Relaxed point defects in IrO2 (P42/mnm)

Each is one defect in a periodic cell, named by the atoms that it adds and removes. Nearby atoms may have rearranged, and its site needn't be the most stable one. Unless it was free, the lattice is the bulk crystal's, which may come from another functional.

One O vacancy (Ir24O47), relaxed in r2SCAN:
71
Lattice="0 0 -9.4861 8.974 0 -3.162 -4.487 -8.974 0" pbc="T T T"
O 3.68 -8.064 -11.073
Ir 2.251 -6.729 -11.068
O 5.33 -5.366 -11.095
O 3.624 -3.624 -11.065
Ir 6.749 -2.226 -11.074
O 5.362 -0.85 -11.073
Ir -4.357 -8.843 -9.486
O 1.391 -7.598 -9.487
O -1.408 -5.896 -9.486
O 3.1 -5.865 -9.485
Ir -0.01 -4.494 -9.486
Ir 4.494 -4.488 -9.49
O 1.378 -3.106 -9.486
O 5.877 -3.098 -9.494
O 3.107 -1.392 -9.486
O 7.597 -1.38 -9.487
Ir 4.492 -0.012 -9.487
Ir -2.287 -6.773 -7.989
O -0.888 -8.14 -7.933
O 3.628 -8.116 -7.906
Ir 2.243 -6.729 -7.906
O 0.847 -5.356 -7.904
O 5.349 -5.349 -7.905
O -0.863 -3.628 -7.905
O 3.631 -3.632 -7.904
Ir 2.24 -2.243 -7.905
Ir 6.735 -2.243 -7.904
O 5.353 -0.857 -7.901
O 0.905 -0.813 -7.911
Ir -4.48 -8.967 -6.33
Ir -0.006 -8.971 -6.328
O -3.106 -7.592 -6.342
O 1.39 -7.593 -6.325
O -1.399 -5.887 -6.323
O 3.1 -5.866 -6.325
Ir -0.015 -4.501 -6.326
Ir 4.494 -4.49 -6.32
O 1.372 -3.104 -6.323
O 5.876 -3.098 -6.316
O 3.103 -1.39 -6.324
O 7.598 -1.379 -6.322
O -0.867 -8.117 -4.743
O 3.68 -8.064 -4.736
Ir -2.251 -6.739 -4.743
Ir 2.25 -6.729 -4.742
O 0.846 -5.361 -4.744
O 5.332 -5.366 -4.716
O -0.865 -3.637 -4.744
O 3.631 -3.622 -4.747
Ir 2.239 -2.247 -4.744
Ir 6.747 -2.223 -4.738
O 0.852 -0.862 -4.742
O 5.356 -0.841 -4.742
Ir -4.48 -8.966 -3.156
Ir -0.003 -8.968 -3.159
O 1.39 -7.584 -3.16
O -1.398 -5.887 -3.164
O 3.101 -5.859 -3.162
Ir -0.013 -4.5 -3.16
Ir 4.484 -4.475 -3.162
O 1.373 -3.102 -3.163
O 5.882 -3.087 -3.162
O 3.105 -1.389 -3.163
O 7.627 -1.349 -3.163
O -3.106 -7.591 -3.144
O -0.886 -8.138 -1.554
O 0.846 -5.362 -1.581
O -0.864 -3.627 -1.581
Ir 2.238 -2.24 -1.58
O 0.904 -0.81 -1.576
Ir -2.285 -6.772 -1.498
